Relaxed structures from a DFT study of an O vacancy in a stack of monoclinic HfO2(010) between TiN(001) electrodes with 7.5 more O per nm²

They can include metastable forms and reference structures, such as a clean host or a free molecule. Learned potentials proposed many of the starting structures, and made any amorphous part.

A periodic cell (Hf56N60O127Ti60, net moment 1 μB), relaxed in r2SCAN:
303
Lattice="10.59 0 0 3.6134 10.0883 0 0.1705 -0.6816 30.7804" pbc="T T T"
Ti 1.582 4.235 0.059
Ti 3.908 5.965 0.079
Ti 12.77 8.484 0.058
Ti 3.295 1.703 0.165
N 10.107 4.784 0.209
N 8.315 7.229 0.158
N 9.562 0.393 0.342
N 1.228 2.158 0.314
N 7.64 3.061 0.319
N 3.606 3.844 0.296
N 5.968 5.439 0.252
N 12.446 6.373 0.262
N 4.268 7.984 0.337
N 10.715 8.883 0.254
N 6.589 9.71 0.346
N 5.317 1.411 0.352
Ti 8.331 7.216 2.092
Ti 7.709 3.001 2.247
Ti 10.035 4.713 2.153
Ti 9.463 0.489 2.313
N 7.404 0.904 2.263
Ti 5.361 1.327 2.33
N 3.278 1.738 2.346
Ti 1.187 2.168 2.325
N 12.112 4.271 2.27
N 8.033 5.132 2.29
Ti 5.997 5.525 2.275
N 3.916 5.943 2.3
Ti 12.422 6.371 2.315
N 12.756 8.463 2.323
Ti 10.668 8.898 2.268
Ti 6.61 9.675 2.333
N 0.935 0.045 2.358
N 9.753 2.603 2.385
N 5.655 3.429 2.38
Ti 3.629 3.846 2.362
N 10.364 6.792 2.37
N 6.309 7.603 2.38
Ti 4.26 8.036 2.36
N 8.649 9.292 2.357
Ti 12.091 4.286 4.425
N 10.067 4.695 4.447
Ti 12.732 8.456 4.448
Ti 0.915 0.062 4.484
N 9.45 0.485 4.463
Ti 7.397 0.903 4.472
N 5.345 1.32 4.481
Ti 3.292 1.743 4.455
N 1.22 2.17 4.458
Ti 9.742 2.622 4.459
N 7.711 3.017 4.482
Ti 5.678 3.432 4.49
N 3.591 3.848 4.465
Ti 8.044 5.106 4.484
N 5.986 5.519 4.469
Ti 3.912 5.947 4.466
N 12.425 6.374 4.47
Ti 10.363 6.788 4.456
N 8.342 7.198 4.491
Ti 6.321 7.609 4.511
N 4.23 8.046 4.472
N 10.699 8.875 4.457
Ti 8.666 9.274 4.481
N 6.599 9.723 4.481
N 0.927 0.068 6.592
Ti 9.438 0.477 6.603
Ti 5.33 1.316 6.644
N 3.267 1.764 6.577
Ti 1.207 2.222 6.608
N 9.759 2.603 6.579
N 5.653 3.431 6.617
Ti 3.563 3.86 6.574
N 12.101 4.29 6.557
N 8.045 5.099 6.564
Ti 5.989 5.523 6.626
N 3.906 5.951 6.635
N 10.378 6.758 6.643
Ti 4.193 8.043 6.576
N 12.759 8.457 6.553
N 8.658 9.289 6.552
Ti 6.631 9.726 6.62
N 7.39 0.9 6.685
Ti 7.739 2.996 6.677
Ti 12.415 6.363 6.657
N 6.3 7.622 6.67
Ti 10.702 8.887 6.699
Ti 10.076 4.677 6.841
Ti 8.374 7.181 6.796
N 9.477 0.389 8.587
N 5.206 1.433 8.604
N 1.223 2.199 8.593
N 3.546 3.919 8.601
N 4.215 8.049 8.642
N 10.812 8.81 8.609
N 6.585 9.74 8.623
N 7.69 3.011 8.686
N 5.964 5.524 8.681
N 12.443 6.426 8.695
N 8.304 7.079 8.728
Ti 0.903 0.097 8.77
N 10.097 4.67 8.784
Ti 5.642 3.413 8.896
Ti 3.913 5.929 8.875
Ti 6.233 7.659 8.892
Ti 7.478 0.835 9.021
Ti 3.178 1.926 9.165
Ti 12.807 8.398 9.25
Ti 10.375 6.881 9.294
Ti 9.678 2.608 9.495
Ti 12.147 4.125 9.462
Ti 7.988 5.096 9.568
Ti 8.34 9.812 9.669
O 6.431 0.343 10.492
O 1.062 0.385 10.525
O 8.643 1.287 10.612
O 2.732 3.042 10.681
O 5.565 3.292 10.681
O 3.755 0.827 10.783
O 10.892 3.086 10.817
O 3.921 5.872 10.83
O 11.312 7.818 10.815
O 6.054 7.927 10.817
O 9.32 6.181 10.872
O 8.611 3.73 10.984
O 11.963 5.298 10.997
O 13.642 8.409 11.011
O 6.901 5.518 11.074
O 8.54 8.602 11.125
Hf 4.809 9.108 11.916
Hf 10.266 4.713 11.964
Hf 5.163 4.765 11.975
Hf 10.257 9.153 12.043
Hf 12.862 6.797 12.103
Hf 7.581 7.061 12.186
Hf 2.993 1.936 12.36
Hf 8.312 2.108 12.385
O 6.804 0.855 13.04
O 1.482 0.763 13.054
O 4.433 3.258 13.277
O 11.366 5.873 13.311
O 6.095 5.964 13.319
O 9.742 3.289 13.429
O 3.472 5.685 13.444
O 11.663 8.348 13.404
O 6.353 8.423 13.399
O 1.841 3.223 13.522
O 7.077 3.34 13.493
O 8.742 5.736 13.475
O 3.677 8.232 13.454
O 9.026 8.279 13.518
O 9.392 0.822 13.62
O 4.117 0.806 13.694
Hf 11.032 1.926 14.413
Hf 5.714 1.959 14.407
Hf 4.923 7.002 14.539
Hf 10.245 6.961 14.543
Hf 3.069 4.197 14.872
Hf 8.363 4.218 14.903
Hf 7.601 9.257 14.891
Hf 12.891 9.251 14.854
O 0.387 0.223 15.574
O 5.695 0.251 15.597
O 4.718 5.304 15.675
O 9.998 5.308 15.714
O 1.647 2.819 16.008
O 4.294 2.83 15.961
O 6.942 2.832 15.989
O 9.591 2.825 16
O 3.49 7.879 16.049
O 6.151 7.9 15.962
O 11.454 7.901 15.968
O 8.798 7.883 16.082
O 8.325 0.252 16.346
O 7.379 5.335 16.283
O 12.686 5.326 16.263
O 3.044 0.243 16.378
Hf 5.726 4.218 17.042
Hf 10.227 9.29 17.045
Hf 11.026 4.206 17.053
Hf 4.915 9.282 17.051
Hf 3.032 1.965 17.474
Hf 8.338 1.962 17.484
Hf 7.507 6.991 17.484
Hf 12.805 6.999 17.485
O 1.315 0.912 18.16
O 6.611 0.89 18.22
O 5.806 5.927 18.216
O 11.121 5.925 18.214
O 4.474 3.328 18.52
O 9.764 3.344 18.531
O 1.827 3.359 18.622
O 7.12 3.355 18.612
O 3.66 8.4 18.56
O 6.305 8.38 18.582
O 8.943 8.426 18.587
O 11.602 8.388 18.608
O 3.179 5.942 18.931
O 8.467 5.944 18.93
O 3.907 0.918 19.044
O 9.277 0.895 18.968
Hf 10.992 1.958 19.646
Hf 4.872 7.024 19.639
Hf 5.681 1.973 19.664
Hf 10.183 6.999 19.651
Hf 7.618 9.226 20.015
Hf 3.102 4.235 20.073
Hf 8.389 4.228 20.074
Hf 12.871 9.265 20.081
O 0.433 0.233 20.773
O 4.806 5.33 20.805
O 10.101 5.297 20.793
O 5.559 0.285 20.872
O 1.682 2.818 21.134
O 6.954 2.858 21.129
O 11.437 7.881 21.125
O 6.161 8.056 21.107
O 9.609 2.834 21.164
O 4.31 2.858 21.186
O 3.497 7.882 21.23
O 8.803 7.884 21.2
O 8.293 0.256 21.516
O 7.436 5.339 21.498
O 12.744 5.291 21.513
Hf 11.041 4.216 22.215
Hf 5.765 4.258 22.236
Hf 4.874 9.247 22.304
Hf 10.223 9.275 22.267
Hf 3.069 2.032 22.698
Hf 8.349 1.951 22.676
Hf 7.549 7.035 22.688
Hf 12.82 6.989 22.687
O 1.397 0.9 23.332
O 6.664 0.884 23.429
O 11.169 5.878 23.441
O 5.878 5.932 23.461
O 9.783 3.347 23.663
O 4.489 3.37 23.691
O 6.33 8.434 23.713
O 8.976 8.399 23.739
O 11.622 8.385 23.746
O 1.84 3.338 23.758
O 7.117 3.343 23.753
O 3.675 8.4 23.787
O 8.559 5.924 24.017
O 4.009 0.895 24.064
O 9.31 0.871 24.086
O 3.256 5.931 24.059
Hf 10.974 1.972 24.83
Hf 10.204 7.001 24.83
Hf 5.684 1.986 24.871
Hf 4.908 7.035 24.879
Hf 3.053 4.244 25.211
Hf 8.323 4.266 25.194
Hf 7.527 9.316 25.313
Hf 12.842 9.273 25.323
O 10.818 0.349 26.038
O 5.531 0.337 26.112
O 9.548 2.941 26.203
O 11.479 7.895 26.238
O 6.127 8.027 26.207
O 1.628 2.825 26.315
O 6.913 2.886 26.316
O 4.3 2.998 26.269
O 4.506 5.547 26.288
O 9.822 5.49 26.256
O 8.813 7.945 26.297
O 12.469 5.286 26.413
O 7.199 5.363 26.42
O 3.537 7.982 26.458
O 8.122 0.3 26.648
O 2.86 0.405 26.642
Hf 10.24 9.128 27.333
Hf 4.97 9.325 27.382
Hf 10.989 4.166 27.551
Hf 5.713 4.438 27.642
Hf 8.321 2.07 27.68
Hf 3.174 2.125 27.813
Hf 2.822 6.468 27.768
Hf 8.304 6.519 27.772
O 10.03 2.626 28.6
O 4.937 2.809 28.711
O 11.67 5.712 28.657
O 6.61 5.934 28.74
O 9.963 7.502 28.739
O 1.929 3.303 28.901
O 7.265 3.404 28.907
O 9.255 5.046 28.857
O 4.068 5.347 28.893
O 7.684 8.149 28.912
O 0.592 0.331 28.96
O 5.244 8.201 29.041
O 6.325 -0.145 29.11
O 13.012 7.937 29.052
O 3.304 0.742 29.183
O 8.544 0.766 29.2
Ti 10.187 1.466 30.112
Ti 10.585 6.136 30.161
Ti 8.91 8.625 30.24
Ti 6.417 7.148 30.256
Ti 8.207 4.33 30.433
Ti 5.773 2.801 30.472
Ti 4.773 9.342 30.554
Ti 7.514 0.283 30.687

A periodic cell (Hf56N60O127Ti60), relaxed in r2SCAN:
303
Lattice="10.59 0 0 3.6134 10.0883 0 0.1705 -0.6816 30.7804" pbc="T T T"
Ti 1.567 4.241 0.094
Ti 3.906 5.963 0.112
Ti 12.757 8.488 0.081
Ti 3.281 1.698 0.173
N 10.093 4.78 0.211
N 8.311 7.231 0.158
N 9.549 0.4 0.346
N 5.305 1.4 0.35
N 1.216 2.154 0.313
N 7.638 3.057 0.317
N 3.597 3.839 0.299
N 5.959 5.437 0.255
N 12.437 6.375 0.268
N 4.257 7.987 0.341
N 10.701 8.885 0.255
N 6.578 9.708 0.345
Ti 8.322 7.217 2.103
Ti 10.026 4.711 2.172
Ti 9.452 0.491 2.323
N 7.394 0.903 2.262
Ti 5.351 1.323 2.336
N 3.268 1.735 2.342
Ti 1.176 2.163 2.33
Ti 7.702 2.999 2.252
N 12.104 4.269 2.267
N 8.023 5.13 2.289
Ti 5.992 5.524 2.282
N 3.907 5.942 2.299
Ti 12.409 6.371 2.319
N 12.746 8.464 2.323
Ti 10.656 8.898 2.275
Ti 6.601 9.674 2.339
N 0.925 0.044 2.358
N 9.743 2.602 2.383
N 5.647 3.426 2.374
Ti 3.618 3.841 2.364
N 10.356 6.792 2.367
N 6.299 7.602 2.376
Ti 4.253 8.038 2.366
N 8.638 9.29 2.356
Ti 12.083 4.284 4.418
N 10.058 4.694 4.447
Ti 12.723 8.455 4.447
Ti 0.906 0.058 4.485
N 9.442 0.483 4.463
Ti 7.388 0.902 4.471
N 5.335 1.318 4.479
Ti 3.283 1.741 4.452
N 1.211 2.168 4.458
Ti 9.734 2.619 4.459
N 7.702 3.015 4.481
Ti 5.669 3.43 4.489
N 3.583 3.844 4.466
Ti 8.035 5.102 4.482
N 5.976 5.515 4.467
Ti 3.903 5.945 4.465
N 12.416 6.373 4.472
Ti 10.355 6.787 4.456
N 8.334 7.196 4.489
Ti 6.31 7.607 4.515
N 4.22 8.045 4.472
N 10.689 8.874 4.457
Ti 8.656 9.273 4.48
N 6.59 9.722 4.48
N 0.919 0.065 6.591
Ti 9.428 0.476 6.599
Ti 5.322 1.313 6.631
N 3.26 1.76 6.577
Ti 1.2 2.218 6.602
N 9.75 2.6 6.58
N 5.645 3.427 6.615
Ti 3.551 3.855 6.572
N 12.094 4.287 6.558
N 8.036 5.097 6.567
Ti 5.983 5.518 6.621
N 3.897 5.947 6.636
N 10.37 6.757 6.644
Ti 4.184 8.043 6.573
N 12.748 8.457 6.554
N 8.649 9.287 6.552
Ti 6.624 9.724 6.612
N 7.382 0.898 6.683
Ti 7.732 2.994 6.672
Ti 12.404 6.362 6.656
N 6.29 7.619 6.67
Ti 10.692 8.886 6.692
Ti 10.069 4.674 6.833
Ti 8.365 7.179 6.78
N 9.47 0.39 8.584
N 5.207 1.421 8.6
N 1.215 2.192 8.59
N 3.541 3.91 8.598
N 4.206 8.047 8.641
N 10.787 8.813 8.611
N 6.58 9.738 8.621
N 7.684 3.007 8.685
N 5.957 5.518 8.678
N 12.436 6.433 8.688
N 8.297 7.088 8.725
Ti 0.897 0.093 8.761
N 10.085 4.664 8.779
Ti 5.632 3.406 8.887
Ti 3.904 5.927 8.852
Ti 6.233 7.653 8.866
Ti 7.464 0.833 9.016
Ti 3.184 1.898 9.16
Ti 12.799 8.401 9.24
Ti 10.362 6.879 9.28
Ti 12.145 4.094 9.445
Ti 9.67 2.593 9.476
Ti 7.982 5.083 9.547
Ti 8.354 9.785 9.632
O 6.423 0.349 10.498
O 1.06 0.38 10.522
O 8.641 1.269 10.61
O 2.728 3.029 10.678
O 5.554 3.276 10.678
O 3.761 0.807 10.773
O 10.884 3.069 10.808
O 3.909 5.866 10.832
O 11.309 7.807 10.812
O 6.056 7.913 10.817
O 9.311 6.175 10.869
O 8.602 3.718 10.984
O 11.956 5.282 10.981
O 13.637 8.401 11.011
O 6.896 5.502 11.065
O 8.54 8.596 11.122
Hf 10.261 4.699 11.94
Hf 4.809 9.095 11.894
Hf 5.16 4.757 11.952
Hf 10.255 9.146 12.026
Hf 12.862 6.771 12.07
Hf 7.579 7.051 12.158
Hf 3.006 1.917 12.339
Hf 8.318 2.096 12.372
O 1.493 0.75 13.047
O 6.813 0.844 13.045
O 4.441 3.249 13.277
O 6.097 5.946 13.311
O 11.369 5.854 13.297
O 9.751 3.277 13.425
O 3.471 5.683 13.449
O 11.659 8.338 13.405
O 6.355 8.408 13.4
O 1.854 3.206 13.524
O 7.088 3.326 13.498
O 8.745 5.727 13.478
O 3.684 8.234 13.459
O 9.029 8.272 13.516
O 9.403 0.81 13.617
O 4.124 0.795 13.698
Hf 5.724 1.947 14.395
Hf 11.046 1.91 14.395
Hf 10.253 6.947 14.519
Hf 4.932 6.99 14.518
Hf 12.903 9.234 14.83
Hf 3.081 4.186 14.856
Hf 8.378 4.201 14.883
Hf 7.609 9.238 14.874
O 0.4 0.214 15.572
O 5.703 0.243 15.599
O 4.728 5.293 15.675
O 10.004 5.302 15.718
O 1.655 2.799 16.016
O 4.298 2.82 15.972
O 6.945 2.807 15.995
O 9.596 2.813 16.002
O 6.159 7.884 15.955
O 11.466 7.885 15.964
O 3.502 7.871 16.051
O 8.808 7.87 16.075
O 8.334 0.242 16.348
O 7.377 5.303 16.273
O 12.695 5.309 16.261
O 3.064 0.223 16.395
Hf 5.723 4.194 17.032
Hf 11.031 4.192 17.041
Hf 4.924 9.273 17.036
Hf 10.25 9.284 17.018
Hf 7.515 6.948 17.443
Hf 3.029 1.953 17.468
Hf 8.342 1.955 17.478
Hf 12.818 6.988 17.465
O 1.32 0.897 18.166
O 5.81 5.904 18.219
O 11.146 5.902 18.217
O 6.606 0.859 18.256
O 4.484 3.301 18.536
O 9.768 3.336 18.531
O 1.834 3.349 18.634
O 7.124 3.338 18.613
O 6.33 8.337 18.563
O 3.681 8.399 18.566
O 8.985 8.398 18.562
O 11.626 8.37 18.605
O 3.204 5.946 18.927
O 8.484 5.938 18.918
O 9.292 0.884 18.963
O 3.876 0.91 19.098
Hf 10.995 1.948 19.647
Hf 4.886 7.028 19.626
Hf 10.218 6.972 19.646
Hf 5.683 1.967 19.682
Hf 7.699 9.167 19.916
Hf 3.111 4.243 20.063
Hf 8.39 4.224 20.063
Hf 12.878 9.259 20.074
O 0.439 0.234 20.799
O 10.11 5.283 20.786
O 4.814 5.354 20.811
O 5.45 0.303 20.958
O 6.954 2.871 21.129
O 11.447 7.881 21.125
O 6.188 8.257 21.12
O 1.706 2.797 21.151
O 9.612 2.832 21.159
O 4.319 2.889 21.211
O 3.499 7.871 21.243
O 8.83 7.863 21.18
O 8.256 0.27 21.475
O 12.746 5.276 21.513
O 7.434 5.374 21.476
Hf 11.033 4.21 22.213
Hf 5.786 4.289 22.241
Hf 10.228 9.276 22.274
Hf 4.799 9.22 22.368
Hf 8.357 1.947 22.68
Hf 12.808 6.968 22.7
Hf 7.559 7.058 22.694
Hf 3.095 2.173 22.758
O 1.483 0.911 23.268
O 11.152 5.878 23.429
O 5.879 5.97 23.448
O 6.698 0.88 23.451
O 9.793 3.336 23.657
O 4.499 3.422 23.717
O 7.128 3.355 23.742
O 8.967 8.406 23.727
O 11.618 8.383 23.743
O 6.317 8.467 23.703
O 1.845 3.38 23.786
O 3.652 8.376 23.809
O 9.368 0.839 24.033
O 4.033 0.912 24.006
O 8.547 5.931 24.012
O 3.249 5.929 24.073
Hf 10.98 1.977 24.848
Hf 10.196 7.004 24.841
Hf 5.699 1.999 24.887
Hf 4.91 7.024 24.917
Hf 8.327 4.272 25.212
Hf 3.057 4.27 25.276
Hf 7.522 9.34 25.311
Hf 12.837 9.272 25.339
O 10.83 0.345 26.02
O 5.529 0.345 26.098
O 9.56 2.921 26.183
O 9.828 5.486 26.241
O 11.472 7.901 26.233
O 6.133 8.039 26.203
O 1.633 2.841 26.314
O 6.932 2.887 26.306
O 4.305 2.984 26.272
O 4.522 5.539 26.291
O 8.808 7.955 26.287
O 12.474 5.314 26.446
O 7.201 5.368 26.427
O 3.54 7.986 26.47
O 8.121 0.306 26.633
O 2.861 0.423 26.625
Hf 10.236 9.133 27.342
Hf 4.981 9.339 27.406
Hf 10.994 4.176 27.591
Hf 8.329 2.07 27.697
Hf 5.723 4.444 27.688
Hf 3.176 2.134 27.84
Hf 2.825 6.487 27.822
Hf 8.304 6.534 27.788
O 10.032 2.627 28.598
O 4.939 2.804 28.723
O 11.669 5.727 28.677
O 9.961 7.512 28.73
O 6.617 5.941 28.751
O 1.927 3.314 28.9
O 7.272 3.41 28.897
O 9.259 5.052 28.851
O 4.079 5.343 28.896
O 7.677 8.161 28.912
O 0.574 0.332 28.957
O 5.229 8.189 29.036
O 6.313 -0.13 29.102
O 12.997 7.961 29.065
O 3.278 0.729 29.177
O 8.538 0.761 29.195
Ti 10.171 1.472 30.141
Ti 10.574 6.142 30.189
Ti 8.902 8.635 30.249
Ti 6.41 7.157 30.278
Ti 8.207 4.331 30.442
Ti 5.762 2.793 30.501
Ti 4.754 9.344 30.555
Ti 7.505 0.285 30.692

A periodic cell (Hf56N60O127Ti60), relaxed in r2SCAN:
303
Lattice="10.59 0 0 3.6134 10.0883 0 0.1705 -0.6816 30.7804" pbc="T T T"
Ti 1.566 4.219 0.088
Ti 3.912 5.945 0.116
Ti 12.781 8.481 0.083
Ti 3.294 1.698 0.172
N 10.108 4.689 0.204
N 8.333 7.23 0.158
N 5.318 1.39 0.349
N 1.217 2.161 0.312
N 7.713 3.022 0.306
N 3.614 3.83 0.295
N 5.973 5.391 0.261
N 12.449 6.372 0.268
N 4.264 7.989 0.336
N 10.713 8.876 0.251
N 6.582 9.72 0.344
N 9.539 0.412 0.353
Ti 8.334 7.208 2.088
Ti 10.042 4.7 2.187
Ti 9.467 0.478 2.334
N 7.406 0.89 2.27
Ti 5.367 1.313 2.329
N 3.281 1.728 2.343
Ti 1.19 2.157 2.337
Ti 7.718 2.984 2.265
N 12.121 4.261 2.27
N 8.041 5.117 2.279
Ti 6.009 5.51 2.269
N 3.923 5.934 2.294
Ti 12.423 6.363 2.314
N 12.76 8.456 2.324
Ti 10.669 8.888 2.279
Ti 6.612 9.668 2.337
N 0.935 0.041 2.359
N 9.761 2.586 2.377
N 5.667 3.411 2.37
Ti 3.636 3.832 2.362
N 10.369 6.777 2.358
N 6.313 7.593 2.374
Ti 4.27 8.03 2.354
N 8.651 9.282 2.351
Ti 12.1 4.277 4.419
N 10.072 4.684 4.444
Ti 12.739 8.443 4.447
Ti 0.921 0.051 4.486
N 9.455 0.474 4.468
Ti 7.401 0.892 4.473
N 5.349 1.309 4.479
Ti 3.298 1.733 4.452
N 1.226 2.16 4.46
Ti 9.748 2.611 4.459
N 7.716 3.005 4.479
Ti 5.684 3.421 4.488
N 3.599 3.837 4.464
Ti 8.046 5.096 4.48
N 5.991 5.506 4.464
Ti 3.919 5.938 4.46
N 12.431 6.364 4.47
Ti 10.368 6.779 4.455
N 8.347 7.187 4.488
Ti 6.324 7.598 4.513
N 4.235 8.037 4.469
N 10.703 8.864 4.457
Ti 8.667 9.263 4.478
N 6.603 9.714 4.478
N 8.663 9.279 6.55
N 0.932 0.058 6.592
Ti 9.443 0.469 6.598
Ti 5.334 1.303 6.638
N 3.273 1.754 6.575
Ti 1.213 2.212 6.601
N 9.764 2.592 6.579
N 5.658 3.419 6.614
Ti 3.567 3.847 6.568
N 12.107 4.28 6.557
N 8.05 5.088 6.562
Ti 5.997 5.513 6.621
N 3.911 5.94 6.633
N 10.384 6.747 6.64
Ti 4.198 8.034 6.573
N 12.764 8.446 6.553
Ti 6.636 9.716 6.613
N 7.394 0.888 6.686
Ti 7.744 2.985 6.669
Ti 12.419 6.351 6.653
N 6.304 7.611 6.67
Ti 10.706 8.876 6.691
Ti 10.081 4.666 6.828
Ti 8.379 7.171 6.781
N 9.483 0.381 8.586
N 5.21 1.421 8.601
N 1.226 2.191 8.59
N 3.552 3.907 8.596
N 4.22 8.04 8.639
N 10.815 8.798 8.606
N 6.591 9.733 8.621
N 7.696 2.999 8.683
N 5.971 5.511 8.678
N 12.449 6.414 8.691
N 8.311 7.069 8.723
Ti 0.909 0.088 8.761
N 10.097 4.661 8.779
Ti 5.649 3.399 8.887
Ti 3.916 5.917 8.856
Ti 6.243 7.646 8.866
Ti 7.485 0.822 9.01
Ti 3.183 1.916 9.16
Ti 12.811 8.39 9.235
Ti 10.373 6.87 9.282
Ti 12.149 4.11 9.442
Ti 9.681 2.594 9.481
Ti 7.99 5.085 9.547
Ti 8.345 9.804 9.652
O 6.437 0.336 10.488
O 1.073 0.379 10.523
O 8.652 1.269 10.612
O 2.735 3.039 10.68
O 5.568 3.273 10.679
O 3.763 0.818 10.783
O 10.892 3.071 10.812
O 3.915 5.861 10.832
O 11.313 7.804 10.815
O 6.059 7.912 10.817
O 9.316 6.173 10.872
O 8.608 3.717 10.984
O 11.959 5.284 10.987
O 13.644 8.397 11.009
O 6.902 5.501 11.068
O 8.542 8.595 11.121
Hf 10.264 4.698 11.945
Hf 4.811 9.095 11.896
Hf 5.166 4.752 11.953
Hf 10.258 9.144 12.025
Hf 12.862 6.775 12.074
Hf 7.578 7.052 12.16
Hf 2.992 1.926 12.344
Hf 8.312 2.099 12.37
O 6.802 0.848 13.037
O 1.482 0.755 13.05
O 4.433 3.253 13.278
O 6.093 5.95 13.311
O 11.365 5.858 13.301
O 9.743 3.279 13.427
O 11.658 8.34 13.406
O 6.352 8.412 13.4
O 1.843 3.213 13.526
O 7.079 3.33 13.495
O 3.466 5.688 13.453
O 8.741 5.729 13.48
O 3.681 8.239 13.461
O 9.026 8.276 13.517
O 9.391 0.814 13.622
O 4.112 0.801 13.701
Hf 5.716 1.95 14.394
Hf 11.036 1.913 14.4
Hf 10.247 6.949 14.522
Hf 4.926 6.992 14.519
Hf 12.897 9.238 14.834
Hf 3.073 4.192 14.859
Hf 8.37 4.204 14.885
Hf 7.603 9.243 14.875
O 0.392 0.218 15.575
O 5.697 0.247 15.598
O 4.721 5.297 15.677
O 9.996 5.305 15.72
O 1.647 2.804 16.018
O 4.29 2.824 15.973
O 6.937 2.811 15.995
O 9.589 2.817 16.005
O 6.153 7.889 15.956
O 11.459 7.89 15.965
O 3.495 7.875 16.053
O 8.801 7.874 16.078
O 7.37 5.307 16.274
O 12.687 5.314 16.264
O 3.057 0.227 16.398
O 8.327 0.246 16.351
Hf 5.716 4.198 17.034
Hf 11.023 4.197 17.044
Hf 4.917 9.277 17.039
Hf 10.242 9.289 17.02
Hf 7.507 6.953 17.445
Hf 3.021 1.957 17.47
Hf 8.334 1.96 17.48
Hf 12.809 6.994 17.468
O 1.312 0.902 18.168
O 5.801 5.909 18.22
O 11.137 5.908 18.219
O 6.596 0.865 18.258
O 4.475 3.306 18.538
O 9.759 3.342 18.533
O 7.116 3.343 18.615
O 1.826 3.355 18.635
O 6.321 8.342 18.565
O 3.672 8.405 18.569
O 8.976 8.404 18.564
O 11.617 8.375 18.606
O 8.474 5.944 18.92
O 3.195 5.951 18.929
O 9.282 0.89 18.964
O 3.867 0.915 19.1
Hf 10.986 1.954 19.649
Hf 4.877 7.034 19.628
Hf 10.208 6.978 19.648
Hf 5.673 1.973 19.685
Hf 7.689 9.173 19.919
Hf 3.102 4.248 20.065
Hf 8.38 4.232 20.065
Hf 12.866 9.266 20.077
O 0.427 0.241 20.801
O 10.099 5.289 20.788
O 4.803 5.361 20.814
O 5.437 0.311 20.962
O 6.943 2.88 21.131
O 11.436 7.888 21.125
O 6.178 8.264 21.124
O 1.697 2.803 21.152
O 9.602 2.839 21.16
O 4.31 2.896 21.214
O 3.488 7.878 21.245
O 8.819 7.87 21.183
O 8.241 0.279 21.474
O 12.736 5.283 21.514
O 7.424 5.382 21.48
Hf 11.023 4.217 22.213
Hf 5.776 4.298 22.245
Hf 10.216 9.282 22.277
Hf 4.788 9.228 22.369
Hf 8.344 1.955 22.681
Hf 12.798 6.974 22.701
Hf 7.547 7.066 22.699
Hf 3.087 2.178 22.761
O 1.474 0.918 23.269
O 11.14 5.885 23.43
O 6.686 0.886 23.456
O 5.868 5.979 23.454
O 9.782 3.346 23.658
O 4.49 3.428 23.72
O 7.117 3.363 23.746
O 8.954 8.413 23.731
O 11.606 8.389 23.741
O 6.305 8.475 23.708
O 1.837 3.389 23.784
O 3.64 8.386 23.811
O 9.359 0.847 24.026
O 4.02 0.92 24.014
O 8.533 5.937 24.017
O 3.24 5.938 24.075
Hf 10.969 1.989 24.844
Hf 10.182 7.009 24.843
Hf 5.689 2.007 24.892
Hf 4.899 7.04 24.925
Hf 8.315 4.279 25.218
Hf 3.047 4.279 25.276
Hf 7.501 9.348 25.322
Hf 12.821 9.28 25.334
O 10.804 0.363 26.02
O 5.506 0.357 26.11
O 9.553 2.93 26.183
O 9.817 5.493 26.247
O 11.453 7.913 26.229
O 6.109 8.059 26.211
O 1.624 2.854 26.31
O 6.927 2.895 26.309
O 4.298 2.997 26.274
O 4.513 5.552 26.3
O 8.791 7.96 26.292
O 12.466 5.328 26.443
O 7.195 5.378 26.439
O 3.521 7.999 26.471
O 8.101 0.316 26.623
O 2.836 0.438 26.629
Hf 10.222 9.144 27.335
Hf 4.944 9.375 27.418
Hf 10.99 4.182 27.591
Hf 8.334 2.071 27.697
Hf 5.72 4.458 27.697
Hf 3.175 2.14 27.841
Hf 2.829 6.487 27.82
Hf 8.301 6.539 27.799
O 10.028 2.642 28.599
O 4.948 2.804 28.717
O 11.672 5.732 28.677
O 9.969 7.518 28.734
O 6.613 5.957 28.766
O 1.929 3.32 28.898
O 7.276 3.41 28.907
O 9.264 5.061 28.864
O 4.082 5.341 28.897
O 7.691 8.179 28.915
O 0.563 0.368 28.974
O 5.229 8.224 29.037
O 6.344 -0.126 29.105
O 13.011 7.96 29.068
O 3.3 0.737 29.177
O 8.57 0.758 29.184
Ti 10.09 1.586 30.229
Ti 10.579 6.175 30.178
Ti 6.392 7.216 30.264
Ti 8.916 8.651 30.258
Ti 1.105 -0.666 30.538
Ti 5.786 2.779 30.484
Ti 8.231 4.317 30.452
Ti 7.55 0.264 30.683
